Relaxed structures from a DFT study of gaseous Mo(O)Et; name: ethyloxomolybdenum

They can include metastable forms and fragments. An ion may have rearranged or come apart. Learned potentials proposed many of the starting structures.

The neutral form of Mo(O)Et (2 C, 5 H, 1 Mo and 1 O atoms, quartet), relaxed in ωB97X-D3(BJ):
9
pbc="F F F"
Mo -1.204 0.034 -1.199
O -1.221 -0.249 -2.849
C 0.187 -0.478 0.848
C 0.409 0.747 -0.037
H 0.048 -0.253 1.906
H -0.773 -1.042 0.603
H 0.962 -1.235 0.734
H 0.194 1.684 0.482
H 1.398 0.792 -0.487

The cation of Mo(O)Et (2 C, 5 H, 1 Mo and 1 O atoms, charge +1, singlet), relaxed in ωB97X-D3(BJ):
9
pbc="F F F"
Mo -1.482 0.165 -0.674
O -1.424 -0.708 -2.028
C 0.337 -0.394 0.7
C 0.426 0.808 -0.163
H 0.369 -0.247 1.779
H -0.766 -0.92 0.654
H 0.954 -1.234 0.386
H 0.452 1.782 0.331
H 1.135 0.749 -0.984

The anion of Mo(O)Et (2 C, 5 H, 1 Mo and 1 O atoms, charge -1, triplet), relaxed in ωB97X-D3(BJ):
9
pbc="F F F"
Mo -0.506 -1.941 -0.784
O 0.901 -2.52 -1.517
C 0.487 0.913 0.278
C -0.699 -0.05 0.211
H 0.821 1.19 -0.726
H 1.342 0.445 0.773
H 0.264 1.846 0.819
H -1.046 -0.312 1.227
H -1.564 0.43 -0.281
